Relaxed structures: In0.75Al0.25As/In0.1875Al0.8125As0.25Sb0.75 on GaSb(001)

Each layer is strained to the substrate's lattice, and an alloy is one quasirandom cell.

A superlattice of the two layers (Al24As30In24Sb18), relaxed in r2SCAN:
96
Lattice="8.6394 0 0 0 8.6394 0 0 0 35.7915" pbc="T T T"
In 0.055 4.242 0.621
In 4.31 0.007 0.699
In 0.026 0.08 0.677
Al 4.279 4.303 0.74
As 6.401 4.315 2.037
As 2.253 4.304 2.146
As 2.171 0.013 2.217
As 6.484 0.01 2.16
In 6.421 2.19 3.628
In 6.448 6.454 3.618
In 2.227 2.173 3.695
In 2.207 6.466 3.691
As 8.627 2.174 5.058
As 8.619 6.471 5.101
As 4.343 2.164 5.266
As 4.36 6.478 5.267
Al 4.346 0.015 6.566
In 8.607 0.024 6.568
Al 4.346 4.309 6.562
In 8.611 4.302 6.57
As 2.272 0.001 7.917
As 2.266 4.323 7.892
As 6.36 0.103 8.015
As 6.37 4.221 7.991
In 2.219 2.178 9.414
Al 6.421 2.178 9.409
In 2.225 6.466 9.415
In 6.422 6.469 9.405
As 8.533 2.166 10.735
As 8.635 6.482 10.819
As 4.431 2.259 10.9
As 4.331 6.39 10.991
In 4.347 0.026 12.346
In 8.607 0.023 12.29
Al 4.352 4.305 12.318
In 8.595 4.305 12.301
As 2.265 4.312 13.647
As 2.144 0.006 13.774
As 6.36 4.326 13.771
As 6.49 0 13.858
In 2.186 2.199 15.212
In 2.205 6.44 15.228
In 6.439 2.179 15.322
In 6.429 6.467 15.34
As 0.04 2.26 16.723
As 0.035 6.384 16.732
As 4.258 2.137 16.839
As 4.272 6.506 16.9
Al 0.039 4.319 18.075
Al 4.279 4.29 18.109
In 0.106 0.004 18.15
Al 4.19 0.039 18.22
Sb 6.489 4.221 19.556
Sb 6.412 0.098 19.666
Sb 2.152 4.321 19.678
As 2.226 0.029 19.759
Al 2.187 6.578 21.123
Al 2.091 2.096 21.178
In 6.448 6.444 21.202
Al 6.579 2.194 21.251
As 0.03 2.23 22.605
Sb 4.317 2.158 22.685
Sb 0.105 6.409 22.737
Sb 4.211 6.494 22.837
In 0.006 0.129 24.224
Al 0.033 4.169 24.176
Al 4.311 0.059 24.302
Al 4.296 4.271 24.277
Sb 2.147 4.237 25.798
Sb 6.496 4.255 25.774
Sb 2.224 0.064 25.9
Sb 6.413 0.056 25.888
Al 2.178 6.444 27.267
Al 6.458 6.457 27.29
Al 2.174 2.183 27.468
Al 6.452 2.177 27.476
As 0.016 2.214 28.73
As 4.286 2.154 28.829
Sb 0.011 6.41 28.764
Sb 4.303 6.475 28.876
Al 0.025 4.183 30.196
In 0.091 0.097 30.327
Al 4.206 0.145 30.321
Al 4.298 4.168 30.263
Sb 6.51 4.149 31.719
Sb 6.384 0.141 31.831
Sb 2.135 4.266 31.797
As 2.255 0.072 31.879
Al 2.198 6.574 33.184
In 6.441 6.432 33.285
Al 2.095 2.088 33.363
Al 6.584 2.18 33.481
As 0.047 2.132 34.796
Sb 0.114 6.507 34.793
Sb 4.305 2.253 34.871
Sb 4.199 6.38 34.903
